Relaxed crystal structures

Cs4WS5 (P21/m), relaxed in r2SCAN:
{"group": "P2_1/m", "cell": {"a": 6.604, "b": 10.582, "c": 12.02, "beta": 96.55}, "sites": [["Cs", "2a", 0, 0, 0], ["Cs", "2e", 0.4279, 0.25, 0.8855], ["Cs", "4f", 0.221, 0.5166, 0.3648], ["W", "2e", 0.6606, 0.25, 0.237], ["S", "2e", 0.5988, 0.25, 0.4137], ["S", "2e", 0.9095, 0.25, 0.805], ["S", "2e", 0.9887, 0.25, 0.2242], ["S", "4f", 0.4731, 0.5812, 0.8479]]}

Cs4TeS5 (P21/m), relaxed in r2SCAN:
{"group": "P2_1/m", "cell": {"a": 8.501, "b": 10.09, "c": 12.069, "beta": 119.55}, "sites": [["Cs", "2a", 0, 0, 0], ["Cs", "2e", 0.5674, 0.75, 0.1742], ["Cs", "4f", 0.197, 0.5199, 0.4171], ["Te", "2e", 0.5985, 0.25, 0.2231], ["S", "2e", 0.9001, 0.25, 0.3943], ["S", "4f", 0.4615, 0.0639, 0.2573], ["S", "2e", 0.2173, 0.75, 0.2174], ["S", "2e", 0.9505, 0.75, 0.1825]]}

Cs4KS5 (Cm), relaxed in r2SCAN:
{"group": "Cm", "cell": {"a": 24.366, "b": 5.236, "c": 16.381, "beta": 126.48}, "sites": [["K", "2a", 0.0817, 0.5, 0.1226], ["K", "2a", 0.9141, 0.5, 0.8744], ["Cs", "2a", 0.1672, 0, 0.0414], ["Cs", "2a", 0.3633, 0, 0.3076], ["Cs", "2a", -0.0206, 0, 0.1985], ["Cs", "2a", 0.1613, 0, 0.5006], ["Cs", "2a", 0.959, 0, 0.74], ["Cs", "2a", 0.78, 0, 0.4514], ["Cs", "2a", 0.7468, 0, 0.8973], ["Cs", "2a", 0.5485, 0, 0.6063], ["S", "2a", 0.003, 0, -0.0064], ["S", "2a", 0.246, 0.5, 0.2164], ["S", "2a", 0.2877, 0.5, 0.1343], ["S", "2a", 0.0974, 0.5, 0.328], ["S", "2a", 0.0356, 0.5, 0.3791], ["S", "2a", 0.8429, 0.5, 0.6258], ["S", "2a", 0.8969, 0.5, 0.5616], ["S", "2a", 0.7639, 0.5, 0.7839], ["S", "2a", 0.6242, 0.5, 0.7939], ["S", "2a", 0.6596, 0.5, 0.7054]]}

CsS (Cm), relaxed in r2SCAN:
{"group": "Cm", "cell": {"a": 25.195, "b": 5.301, "c": 16.917, "beta": 127.37}, "sites": [["Cs", "2a", 0.0817, 0.5, 0.1226], ["Cs", "2a", 0.9018, 0.5, 0.8558], ["Cs", "2a", 0.168, 0, 0.0323], ["Cs", "2a", 0.3586, 0, 0.3017], ["Cs", "2a", -0.0288, 0, 0.2194], ["Cs", "2a", 0.1567, 0, 0.5034], ["Cs", "2a", 0.9446, 0, 0.7152], ["Cs", "2a", 0.768, 0, 0.4277], ["Cs", "2a", 0.7258, 0, 0.8823], ["Cs", "2a", 0.5361, 0, 0.5983], ["S", "2a", 0.0073, 0, -0.032], ["S", "2a", 0.2485, 0.5, 0.2045], ["S", "2a", 0.294, 0.5, 0.1328], ["S", "2a", 0.0842, 0.5, 0.3274], ["S", "2a", 0.0342, 0.5, 0.3924], ["S", "2a", 0.8275, 0.5, 0.5947], ["S", "2a", 0.8815, 0.5, 0.5362], ["S", "2a", 0.7464, 0.5, 0.778], ["S", "2a", 0.6079, 0.5, 0.7784], ["S", "2a", 0.6439, 0.5, 0.6953]]}

Rb4WS5 (P21/m), relaxed in r2SCAN:
{"group": "P2_1/m", "cell": {"a": 6.682, "b": 10.29, "c": 10.424, "beta": 96.08}, "sites": [["Rb", "2a", 0, 0, 0], ["Rb", "2e", 0.444, 0.25, 0.8714], ["Rb", "4f", 0.1985, 0.5373, 0.3894], ["W", "2e", 0.5937, 0.25, 0.2843], ["S", "2e", 0.4497, 0.25, 0.4651], ["S", "2e", 0.9381, 0.25, 0.8156], ["S", "2e", 0.9207, 0.25, 0.3355], ["S", "4f", 0.4958, 0.5757, 0.8288]]}

Cs4AsS5 (C2/m), relaxed in r2SCAN:
{"group": "C2/m", "cell": {"a": 21.226, "b": 10.505, "c": 7.584, "beta": 119.24}, "sites": [["Cs", "8j", 0.1345, 0.2373, 0.1855], ["Cs", "4h", 0, 0.2475, 0.5], ["Cs", "4i", 0.1862, 0, 0.8215], ["As", "4i", 0.3355, 0, 0.4143], ["S", "4i", 0.2535, 0, 0.5069], ["S", "4i", 0.4412, 0, 0.6813], ["S", "8j", 0.318, 0.1696, 0.2307], ["S", "4i", 0.9969, 0, 0.1361]]}

Cs4VS5 (C2/m), relaxed in r2SCAN:
{"group": "C2/m", "cell": {"a": 20.749, "b": 10.417, "c": 7.686, "beta": 117.24}, "sites": [["Cs", "8j", 0.1365, 0.2367, 0.1877], ["Cs", "4h", 0, 0.2418, 0.5], ["Cs", "4i", 0.1902, 0, 0.8425], ["V", "4i", 0.3337, 0, 0.4099], ["S", "4i", 0.25, 0, 0.5009], ["S", "4i", 0.4372, 0, 0.6625], ["S", "8j", 0.3215, 0.17, 0.2381], ["S", "4i", 0.9943, 0, 0.1307]]}

Rb4WS5 (P21), relaxed in r2SCAN:
{"group": "P2_1", "cell": {"a": 6.75, "b": 10.222, "c": 10.586, "beta": 98.17}, "sites": [["Rb", "2a", 0.0331, 0.0722, 0.9431], ["Rb", "2a", 0.1705, 0.048, 0.3651], ["Rb", "2a", 0.2079, 0.4691, 0.3948], ["Rb", "2a", 0.4423, 0.7704, 0.8802], ["W", "2a", 0.4108, 0.261, 0.7056], ["S", "2a", 0.0625, 0.2782, 0.17], ["S", "2a", 0.0859, 0.2472, 0.6454], ["S", "2a", 0.4431, 0.7588, 0.4675], ["S", "2a", 0.4799, 0.443, 0.8116], ["S", "2a", 0.4875, 0.5936, 0.1723]]}

Rb4MoS5 (P21), relaxed in r2SCAN:
{"group": "P2_1", "cell": {"a": 6.748, "b": 10.202, "c": 10.547, "beta": 98.36}, "sites": [["Rb", "2a", 0.0344, 0.0722, 0.9409], ["Rb", "2a", 0.172, 0.0447, 0.366], ["Rb", "2a", 0.2094, 0.4683, 0.3969], ["Rb", "2a", 0.4414, 0.7681, 0.8798], ["Mo", "2a", 0.4118, 0.2588, 0.7052], ["S", "2a", 0.0644, 0.2768, 0.1703], ["S", "2a", 0.0872, 0.245, 0.6433], ["S", "2a", 0.4419, 0.7571, 0.4679], ["S", "2a", 0.4807, 0.4405, 0.8121], ["S", "2a", 0.4869, 0.5908, 0.1727]]}

Cs4WS5 (P213), relaxed in r2SCAN:
{"group": "P2_13", "cell": {"a": 11.599}, "sites": [["Cs", "12b", 0.2579, 0.9461, 1.0155], ["Cs", "4a", 0.3266, 0.3266, 0.3266], ["W", "4a", 0.8965, 0.8965, 0.8965], ["S", "4a", 0.1668, 0.1668, 0.1668], ["S", "4a", 0.7874, 0.7874, 0.7874], ["S", "12b", 1.036, 0.9708, 0.7915]]}

Cs4WS5 (P21), relaxed in r2SCAN:
{"group": "P2_1", "cell": {"a": 6.99, "b": 10.594, "c": 11.374, "beta": 99.55}, "sites": [["Cs", "2a", 0.025, 0.0722, 0.9277], ["Cs", "2a", 0.1564, 0.0284, 0.353], ["Cs", "2a", 0.207, 0.4468, 0.3925], ["Cs", "2a", 0.4437, 0.7554, 0.8953], ["W", "2a", 0.4034, 0.243, 0.7004], ["S", "2a", 0.0692, 0.264, 0.1621], ["S", "2a", 0.0916, 0.2263, 0.6314], ["S", "2a", 0.4408, 0.7419, 0.4518], ["S", "2a", 0.4587, 0.4203, 0.7998], ["S", "2a", 0.5017, 0.5819, 0.1824]]}

Cs4WS5 (P21/m), relaxed in r2SCAN:
{"group": "P2_1/m", "cell": {"a": 12.1, "b": 10.593, "c": 13.086, "beta": 116.08}, "sites": [["Cs", "2e", 0.0287, 0.25, 0.4286], ["Cs", "2e", 0.5882, 0.25, 0.9203], ["Cs", "4f", 0.1464, 0.0426, 0.1344], ["Cs", "4f", 0.2186, 0.0163, 0.8101], ["Cs", "4f", 0.3878, 0.0286, 0.5619], ["W", "2e", 0.4857, 0.25, 0.2087], ["W", "2e", 0.8837, 0.25, 0.6812], ["S", "2e", 0.0184, 0.25, 0.8606], ["S", "2e", 0.3018, 0.25, 0.6785], ["S", "2e", 0.3923, 0.25, 0.3212], ["S", "2e", 0.6846, 0.25, 0.3121], ["S", "2e", 0.6963, 0.25, 0.6703], ["S", "2e", 0.9154, 0.25, 0.1087], ["S", "4f", 0.0888, 0.5792, 0.3998], ["S", "4f", 0.435, 0.0804, 0.1025]]}

Cs4WS5 (P21/m), relaxed in r2SCAN:
{"group": "P2_1/m", "cell": {"a": 10.777, "b": 7.272, "c": 11.111, "beta": 104.98}, "sites": [["Cs", "2e", 0.874, 0.25, 0.0069], ["Cs", "2e", 0.4163, 0.25, 0.8532], ["Cs", "2e", 0.0392, 0.25, 0.6725], ["Cs", "2e", 0.3396, 0.25, 0.2935], ["W", "2e", 0.2538, 0.75, 0.6547], ["S", "2e", 0.1849, 0.25, 0.9937], ["S", "2e", 0.0537, 0.75, 0.6677], ["S", "2e", 0.3847, 0.75, 0.8426], ["S", "4f", 0.2889, 0.5033, 0.5556]]}
